Relaxed structures from a DFT study of the etch step (*O)SiF3 + CF2(g) → SiF3-CF2-*O (CF2 inserting into the Si-O back bond; once the site has reacted with 1 HF) on amorphous SiO2 with 4.1 F per nm²

They can include metastable forms, forms that only their symmetry keeps from distorting, and reference structures, such as a clean host or a free molecule. Many lattices were held, and may come from another functional. Learned potentials proposed many of the starting structures, and made any amorphous part.

A slab (1 C, 9 F, 7 H, 54 O and 29 Si atoms), relaxed in r2SCAN+rVV10 with the first 34 atoms held:
100
Lattice="12.0481 0 0 -0.1842 12.0409 0 0 0 25" pbc="T T F"
H 6.495 8.504 6
H 1.397 2.37 6.221
H 5.891 4.253 6.189
H 11.44 11.547 6.236
O 0.269 11.59 6.618
O 0.771 2.226 6.933
O 8.161 3.645 7.092
H 10.634 4.226 7.212
Si 6.606 3.958 7.436
Si 6.571 8.685 7.449
Si 0.771 0.764 7.654
O 7.192 10.182 7.744
H 2.94 4.14 7.884
Si 9.444 3.98 8.027
O 5.941 2.668 8.148
O 7.549 7.546 8.092
O 5.076 8.57 8.086
O 2.237 0.405 8.21
O 6.488 5.182 8.481
O 9.145 0.083 8.704
O 11.695 0.874 8.784
O 9.067 5.368 8.81
O 3.884 10.753 8.875
O 9.703 2.679 8.951
Si 7.654 6.183 8.968
Si 7.948 10.878 9
Si 3.326 0.06 9.346
Si 10.2 1.178 9.301
Si 4.285 9.267 9.312
O 8.806 9.659 9.647
O 2.968 8.441 9.835
O 6.863 11.426 10.101
O 5.329 9.28 10.562
O 2.308 11.819 10.685
Si 3.012 4.293 9.33
O 2.993 5.888 9.473
O 4.472 1.164 9.661
Si 5.36 2.517 9.663
O 4.384 3.75 9.991
O 1.807 3.57 10.143
O 7.303 6.47 10.505
Si 2.838 7.025 10.579
O 6.54 2.621 10.788
O 10.347 1.113 10.905
Si 9.177 9.469 11.225
O 1.386 6.798 11.282
O 10.657 10.01 11.513
O 11.736 3.295 11.556
O 4.117 7.034 11.589
Si 1.309 3.309 11.666
O 9.006 7.952 11.732
Si 7.106 11.496 11.71
O 9.048 3.211 11.778
Si 10.463 2.377 11.917
Si 4.977 8.388 11.921
O 7.982 0.87 12.043
Si 7.614 2.438 11.983
Si 7.663 7.065 11.961
Si 1.998 0.277 12.138
O 8.138 10.34 12.101
O 1.948 1.912 12.219
O 0.317 11.792 12.358
O 6.406 7.933 12.521
O 1.723 4.577 12.621
Si 1.176 6.112 12.743
O 5.853 11.391 12.736
H 8.581 5.204 12.821
Si 11.401 10.596 12.822
O 4.014 9.261 12.879
O 7.939 5.893 13.035
O 2.746 11.607 13.258
O 10.716 1.846 13.409
O 11.717 6.075 13.39
O 0.198 9.341 13.392
O 7.127 2.809 13.483
O 1.931 7.183 13.718
O 10.352 11.264 13.88
Si 3.367 10.277 13.963
Si 1.141 8.465 14.379
Si 5.901 11.402 14.382
Si 10.27 0.717 14.469
Si 7.385 1.929 14.831
F 9.294 4.352 14.766
O 8.749 1.063 14.868
O 2.281 9.489 14.881
F 7.134 10.548 14.851
O 4.548 10.757 14.943
O 6.19 0.857 14.955
F 6.153 5.168 15.01
Si 11.478 6.348 14.992
O 9.885 6.435 15.328
F 7.182 7.505 15.291
O 0.12 7.753 15.433
C 9.066 5.395 15.659
F 11.158 0.867 15.756
F 0.08 5.16 15.79
Si 7.241 6.009 15.756
F 7.332 2.893 16.068
F 9.432 4.889 16.866
F 6.888 5.98 17.285
